Relaxed structures: I-4 Zr3Te(100) on F-43m ZnS(110)

1 cell of Zr3Te(100) on 3 of ZnS(110), with [001] along [001]; the film is strained by +0.2% and −4.9% in the plane and +2.3% along its normal. The learned potential PET-MAD placed the film on the substrate, for up to three pairs of terminations. DFT then relaxed up to 6 Å on each side of the interface, with the rest of the substrate held and the rest of the film rigid, and the same atoms of each slab alone.

The interface (30 S, 12 Te, 30 Zn and 36 Zr atoms), relaxed in r2SCAN+rVV10:
108
Lattice="0 5.3705 0 -11.3925 0 0 0 0 50.4" pbc="T T F"
S -7.597 4.121 7.684
S -3.799 4.121 7.684
S -0.002 4.121 7.684
Zn -9.497 3.067 8.249
Zn -5.699 3.067 8.249
Zn -1.902 3.067 8.249
Zn -11.391 5.366 9.624
Zn -7.593 5.366 9.624
Zn -3.796 5.366 9.624
S -9.493 1.343 9.725
S -5.695 1.343 9.725
S -1.898 1.343 9.725
Zn -9.493 2.696 11.632
Zn -5.695 2.696 11.632
Zn -1.898 2.696 11.632
S -11.391 4.047 11.582
S -7.594 4.047 11.582
S -3.796 4.047 11.582
Zn -7.595 0 13.502
Zn -3.797 0 13.502
Zn 0 0 13.502
S -9.494 1.343 13.502
S -5.696 1.343 13.502
S -1.899 1.343 13.502
Zn -9.494 2.685 15.401
Zn -5.696 2.685 15.401
Zn -1.899 2.685 15.401
S -7.595 4.028 15.401
S -3.797 4.028 15.401
S 0 4.028 15.401
Zn -7.595 0 17.3
Zn -3.797 0 17.3
Zn 0 0 17.3
S -9.494 1.343 17.3
S -5.696 1.343 17.3
S -1.899 1.343 17.3
Zn -9.494 2.685 19.199
Zn -5.696 2.685 19.199
Zn -1.899 2.685 19.199
S -7.595 4.028 19.199
S -3.797 4.028 19.199
S 0 4.028 19.199
Zn -3.794 0.058 21.036
S -9.466 1.312 21.029
Zn -11.386 0.014 21.116
S -5.729 1.304 21.091
S -1.896 1.363 21.09
Zn -7.607 5.277 21.209
Zn -9.55 2.821 22.793
Zn -5.674 2.744 22.851
Zn -1.857 2.792 22.888
S -3.809 4.108 22.914
S -0.004 4.135 23.057
S -7.554 3.976 23.213
S -9.33 1.202 24.425
Zn -4.426 4.935 24.993
S -1.716 2.006 25.076
S -5.21 1.858 25.192
Zn -0.073 3.704 25.72
Zr -7.625 2.344 25.826
Zn -2.235 0.087 26.242
Zr -10.607 0.881 26.48
Te -7.789 4.956 26.887
Zr -3.634 3.114 26.955
Zr -5.213 0.659 27.596
Te -1.108 2.239 28.17
Zr -9.819 3.424 28.212
Zr -1.43 4.924 28.824
Zr -6.482 3.23 29.032
Zr -8.527 0.941 29.282
Te -4.105 4.584 29.815
Zr -3.261 1.919 30.171
Te -10.61 4.736 30.718
Zr -0.089 2.065 30.784
Zr -6.198 0.902 31.204
Zr -8.256 3.273 31.48
Zr -1.93 4.882 31.927
Zr -4.878 3.427 32.469
Te -2.09 2.207 32.799
Zr -9.499 0.848 32.878
Zr -10.992 3.511 33.601
Te -7.001 4.953 33.68
Zr -4.189 0.71 34.029
Zr -7.135 2.26 34.555
Zr -0.782 0.587 34.963
Zr -2.845 3.621 35.201
Te -9.805 1.995 35.731
Zr -8.945 4.699 35.936
Zr -5.85 4.697 36.359
Te -4.962 2.006 36.558
Zr -0.509 3.642 37.094
Zr -2.599 0.608 37.339
Zr -7.644 2.227 37.702
Zr -10.571 0.717 38.25
Te -7.799 4.923 38.588
Zr -3.76 3.523 38.678
Te -1.259 2.216 39.429
Zr -5.282 0.802 39.455
Zr -9.902 3.432 39.919
Zr -1.381 4.881 40.395
Zr -6.471 3.32 40.698
Zr -8.654 0.864 41.019
Zr -3.22 1.935 41.445
Te -3.984 4.6 41.768
Zr -0.206 2.035 42.054
Zr -6.295 0.76 42.563
Te -10.936 4.729 42.746
Zr -8.361 3.418 42.753

The strained slab of I-4 Zr3Te(100) alone (12 Te and 36 Zr atoms), relaxed in r2SCAN+rVV10:
48
Lattice="0 5.3705 0 -11.3925 0 0 0 0 30.24" pbc="T T F"
Zr -7.585 2.278 7.014
Te -7.601 4.966 7.351
Zr -10.331 0.844 7.539
Zr -4.08 3.458 7.825
Te -1.274 2.432 8.121
Zr -5.258 0.993 8.464
Zr -9.812 3.497 8.734
Zr -1.515 5.077 9.246
Zr -6.492 3.425 9.779
Zr -8.451 0.961 9.919
Te -4.099 4.801 10.528
Zr -3.199 2.136 10.579
Zr -0.151 2.107 10.976
Te -10.674 4.778 11.237
Zr -6.206 1.034 11.849
Zr -8.333 3.358 12.093
Zr -1.911 4.917 12.441
Zr -4.859 3.462 12.983
Te -2.071 2.242 13.313
Zr -9.48 0.883 13.392
Zr -10.973 3.546 14.115
Te -6.982 4.988 14.194
Zr -4.17 0.745 14.543
Zr -7.117 2.295 15.069
Zr -0.763 0.622 15.477
Zr -2.826 3.656 15.715
Te -9.786 2.03 16.245
Zr -8.926 4.734 16.45
Zr -5.832 4.732 16.873
Te -4.944 2.041 17.072
Zr -0.49 3.677 17.608
Zr -2.58 0.643 17.853
Zr -7.625 2.262 18.216
Zr -10.552 0.751 18.764
Te -7.78 4.958 19.102
Zr -3.741 3.558 19.192
Te -1.241 2.251 19.943
Zr -5.263 0.836 19.969
Zr -9.884 3.467 20.432
Zr -1.363 4.916 20.909
Zr -6.453 3.354 21.212
Zr -8.635 0.899 21.533
Zr -3.201 1.97 21.959
Te -3.966 4.635 22.282
Zr -0.188 2.07 22.568
Zr -6.277 0.795 23.077
Zr -8.342 3.453 23.267
Te -10.917 4.764 23.26

The interface (30 S, 12 Te, 30 Zn and 36 Zr atoms), relaxed in r2SCAN+rVV10:
108
Lattice="0 5.3705 0 -11.3925 0 0 0 0 50.4" pbc="T T F"
S -7.597 4.121 7.621
S -3.799 4.121 7.621
S -0.002 4.121 7.621
Zn -9.497 3.067 8.186
Zn -5.699 3.067 8.186
Zn -1.902 3.067 8.186
Zn -11.391 5.366 9.561
Zn -7.593 5.366 9.561
Zn -3.796 5.366 9.561
S -9.493 1.343 9.663
S -5.695 1.343 9.663
S -1.898 1.343 9.663
S -11.391 4.047 11.52
S -7.594 4.047 11.52
S -3.796 4.047 11.52
Zn -9.493 2.696 11.569
Zn -5.695 2.696 11.569
Zn -1.898 2.696 11.569
Zn -7.595 0 13.44
Zn -3.797 0 13.44
Zn 0 0 13.44
S -9.494 1.343 13.44
S -5.696 1.343 13.44
S -1.899 1.343 13.44
Zn -9.494 2.685 15.338
Zn -5.696 2.685 15.338
Zn -1.899 2.685 15.338
S -7.595 4.028 15.338
S -3.797 4.028 15.338
S 0 4.028 15.338
Zn -7.595 0 17.237
Zn -3.797 0 17.237
Zn 0 0 17.237
S -9.494 1.343 17.237
S -5.696 1.343 17.237
S -1.899 1.343 17.237
Zn -9.494 2.685 19.136
Zn -5.696 2.685 19.136
Zn -1.899 2.685 19.136
S -7.595 4.028 19.136
S -3.797 4.028 19.136
S 0 4.028 19.136
Zn -11.385 0.047 20.974
Zn -7.561 0.018 21.017
S -9.473 1.337 21.033
S -1.919 1.319 20.978
Zn -3.842 0.005 21.05
S -5.703 1.41 21.156
Zn -1.943 2.711 22.814
S -11.374 3.956 22.766
Zn -9.471 2.657 22.936
S -7.638 4.064 22.924
S -3.786 4.083 22.976
Zn -5.687 2.771 23.131
S -1.787 1.263 24.606
Zn -11.284 5.207 24.604
Zn -7.877 5.289 24.874
S -9.681 1.509 24.977
Zn -3.297 4.95 25.21
S -5.719 2.253 25.508
Zr -3.356 2.268 26.382
Zr -5.709 5.081 26.497
Te -1.002 3.864 26.823
Zr -0.287 1.173 27.027
Zr -8.673 0.965 27.416
Te -7.902 3.61 27.752
Zr -3.335 5.19 28.251
Zr -5.475 2.233 28.556
Zr -10.448 3.887 28.913
Zr -1.993 2.338 29.405
Te -10.534 1.202 29.745
Zr -6.607 5.158 29.826
Zr -8.057 2.495 30.586
Te -4.11 3.838 30.646
Zr -1.272 5.033 30.986
Zr -4.238 1.142 31.528
Zr -9.268 4.912 31.924
Zr -11.331 2.575 32.162
Te -6.899 0.95 32.692
Zr -6.038 3.653 32.897
Zr -2.944 3.651 33.32
Te -2.056 0.96 33.519
Zr -8.995 2.596 34.055
Zr -11.085 4.933 34.3
Zr -4.719 1.151 34.703
Zr -7.668 5.066 35.245
Te -4.879 3.847 35.575
Zr -0.896 2.488 35.654
Zr -2.389 5.151 36.377
Te -9.791 1.222 36.456
Zr -6.979 2.349 36.805
Zr -9.925 3.899 37.331
Zr -3.536 2.215 37.683
Zr -5.654 5.276 37.928
Te -1.181 3.653 38.478
Zr -0.327 0.982 38.783
Zr -8.667 1.023 39.213
Te -7.749 3.684 39.281
Zr -3.339 5.202 39.871
Zr -5.362 2.28 40.008
Zr -10.386 3.971 40.483
Zr -2.019 2.406 40.998
Zr -6.566 5.256 41.306
Te -10.59 1.325 41.642
Zr -7.769 2.401 41.943
Te -4.294 3.802 42.413
Zr -1.578 5.097 42.363
Zr -4.108 1.114 42.794

The strained slab of I-4 Zr3Te(100) alone (12 Te and 36 Zr atoms), relaxed in r2SCAN+rVV10:
48
Lattice="0 5.3705 0 -11.3925 0 0 0 0 30.24" pbc="T T F"
Zr -3.457 2.395 6.964
Te -0.89 3.657 7.043
Zr -5.529 5.039 7.173
Zr -0.283 0.962 7.703
Te -7.908 3.614 7.854
Zr -8.638 0.949 8.313
Zr -3.132 5.226 8.7
Zr -5.392 2.312 8.998
Zr -10.419 3.862 9.357
Zr -1.945 2.426 9.832
Zr -6.582 5.124 10.204
Te -10.603 1.209 10.322
Zr -8.082 2.506 11.045
Te -4.087 3.906 11.108
Zr -1.285 5.054 11.473
Zr -4.243 1.209 12.006
Zr -9.27 4.952 12.398
Zr -11.333 2.616 12.636
Te -6.901 0.99 13.166
Zr -6.041 3.694 13.371
Zr -2.946 3.692 13.794
Te -2.058 1.001 13.993
Zr -8.997 2.637 14.529
Zr -11.087 4.974 14.774
Zr -4.722 1.192 15.177
Zr -7.67 5.107 15.718
Te -4.882 3.887 16.048
Zr -0.898 2.529 16.128
Te -9.793 1.263 16.93
Zr -2.391 5.191 16.851
Zr -6.981 2.39 17.279
Zr -9.927 3.94 17.804
Zr -3.538 2.256 18.156
Zr -5.657 5.316 18.401
Te -1.183 3.693 18.952
Zr -0.329 1.022 19.257
Zr -8.67 1.063 19.687
Te -7.751 3.724 19.755
Zr -3.341 5.242 20.345
Zr -5.365 2.321 20.482
Zr -10.389 4.012 20.956
Zr -2.022 2.446 21.472
Zr -6.568 5.296 21.78
Te -10.593 1.365 22.116
Zr -7.771 2.441 22.417
Zr -1.581 5.137 22.836
Te -4.296 3.842 22.887
Zr -4.111 1.154 23.268

The interface (30 S, 12 Te, 30 Zn and 36 Zr atoms), relaxed in r2SCAN+rVV10:
108
Lattice="0 5.3705 0 -11.3925 0 0 0 0 50.4" pbc="T T F"
S -7.597 4.121 7.478
S -3.799 4.121 7.478
S -0.002 4.121 7.478
Zn -9.497 3.067 8.043
Zn -5.699 3.067 8.043
Zn -1.902 3.067 8.043
Zn -11.391 5.366 9.418
Zn -7.593 5.366 9.418
Zn -3.796 5.366 9.418
S -9.493 1.343 9.519
S -5.695 1.343 9.519
S -1.898 1.343 9.519
Zn -9.493 2.696 11.426
Zn -5.695 2.696 11.426
Zn -1.898 2.696 11.426
S -11.391 4.047 11.376
S -7.594 4.047 11.376
S -3.796 4.047 11.376
Zn -7.595 0 13.296
Zn -3.797 0 13.296
Zn 0 0 13.296
S -9.494 1.343 13.296
S -5.696 1.343 13.296
S -1.899 1.343 13.296
Zn -9.494 2.685 15.195
Zn -5.696 2.685 15.195
Zn -1.899 2.685 15.195
S -7.595 4.028 15.195
S -3.797 4.028 15.195
S 0 4.028 15.195
Zn -7.595 0 17.094
Zn -3.797 0 17.094
Zn 0 0 17.094
S -9.494 1.343 17.094
S -5.696 1.343 17.094
S -1.899 1.343 17.094
Zn -9.494 2.685 18.992
Zn -5.696 2.685 18.992
Zn -1.899 2.685 18.992
S -7.595 4.028 18.992
S -3.797 4.028 18.992
S 0 4.028 18.992
Zn -0.024 0.093 20.766
Zn -7.524 0.022 20.876
S -9.456 1.325 20.852
S -1.957 1.331 20.884
S -5.659 1.381 20.994
Zn -3.828 5.284 20.998
S -0.021 3.924 22.493
Zn -9.419 2.777 22.662
Zn -1.999 2.655 22.812
S -7.529 4.073 22.79
Zn -5.67 2.655 23.003
S -3.815 4.054 23.011
Zn -11.374 0.216 23.956
S -9.471 1.418 24.547
S -1.811 1.285 24.678
Zn -7.645 5.183 24.853
S -5.99 1.678 25.262
Zn -3.175 4.67 25.419
Te -10.943 4.086 26.136
Zr -8.114 2.861 26.336
Zr -11.384 1.441 26.736
Zr -4.912 3.069 27.224
Zr -6.862 0.107 27.499
Te -2.613 1.49 28.014
Zr -1.757 4.168 28.077
Te -9.146 1.519 28.701
Zr -9.998 4.207 28.828
Zr -4.673 5.322 29.382
Zr -6.802 2.995 29.547
Zr -0.403 1.377 29.974
Zr -3.421 2.893 30.505
Zr -8.005 0.073 30.934
Te -0.646 4.048 30.854
Te -5.519 1.332 31.737
Zr -9.484 2.741 31.667
Zr -2.707 0.205 32.086
Zr -5.653 4.026 32.612
Zr -10.692 0.328 33.02
Zr -1.362 2.664 33.258
Te -8.323 4.29 33.788
Zr -7.462 1.587 33.993
Zr -4.368 1.589 34.416
Te -3.48 4.28 34.615
Zr -10.419 2.644 35.151
Zr -1.116 0.307 35.396
Zr -6.143 4.088 35.799
Zr -9.092 0.174 36.341
Te -6.303 1.393 36.671
Zr -2.32 2.752 36.75
Zr -3.813 0.089 37.473
Te -11.215 4.018 37.552
Zr -8.432 2.849 37.882
Zr -11.337 1.349 38.467
Zr -4.957 3.014 38.808
Zr -7.095 5.319 39.027
Te -2.608 1.567 39.592
Zr -1.796 4.231 39.802
Te -9.166 1.547 40.42
Zr -10.078 4.225 40.354
Zr -4.783 0.088 40.861
Zr -6.755 2.94 41.149
Zr -0.44 1.407 41.567
Zr -3.646 2.955 41.93
Zr -7.616 0.047 42.353
Te -0.777 4.079 42.666
Zr -9.364 2.924 42.951

The strained slab of I-4 Zr3Te(100) alone (12 Te and 36 Zr atoms), relaxed in r2SCAN+rVV10:
48
Lattice="0 5.3705 0 -11.3925 0 0 0 0 30.24" pbc="T T F"
Te -11.077 4.043 6.496
Zr -8.243 2.934 7.315
Zr -11.019 1.379 7.554
Zr -5.123 2.908 8.166
Zr -7.123 0.1 8.343
Te -2.594 1.473 8.277
Zr -1.683 4.158 8.82
Zr -10.057 4.249 9.35
Te -9.21 1.593 9.726
Zr -4.63 5.367 10.029
Zr -6.837 3.025 10.393
Zr -0.616 1.382 10.571
Zr -3.403 2.839 11.106
Te -0.595 4.047 11.563
Zr -7.993 0.043 11.746
Zr -9.529 2.739 12.437
Te -5.491 1.315 12.459
Zr -2.679 0.188 12.807
Zr -5.626 4.009 13.333
Zr -10.665 0.311 13.742
Zr -1.335 2.647 13.979
Te -8.296 4.273 14.51
Zr -7.435 1.569 14.714
Zr -4.341 1.571 15.137
Te -3.453 4.263 15.337
Zr -10.391 2.627 15.872
Zr -1.089 0.289 16.117
Zr -6.116 4.071 16.52
Zr -9.065 0.156 17.062
Te -6.276 1.376 17.392
Zr -2.293 2.735 17.471
Zr -3.786 0.072 18.194
Te -11.188 4 18.274
Zr -8.405 2.832 18.603
Zr -11.31 1.332 19.188
Zr -4.929 2.997 19.53
Zr -7.068 5.302 19.748
Te -2.58 1.55 20.313
Zr -1.769 4.213 20.523
Te -9.139 1.529 21.141
Zr -10.051 4.208 21.075
Zr -4.755 0.071 21.582
Zr -6.728 2.923 21.871
Zr -0.413 1.389 22.288
Zr -3.618 2.938 22.651
Zr -7.589 0.029 23.075
Te -0.75 4.062 23.387
Zr -9.336 2.907 23.673
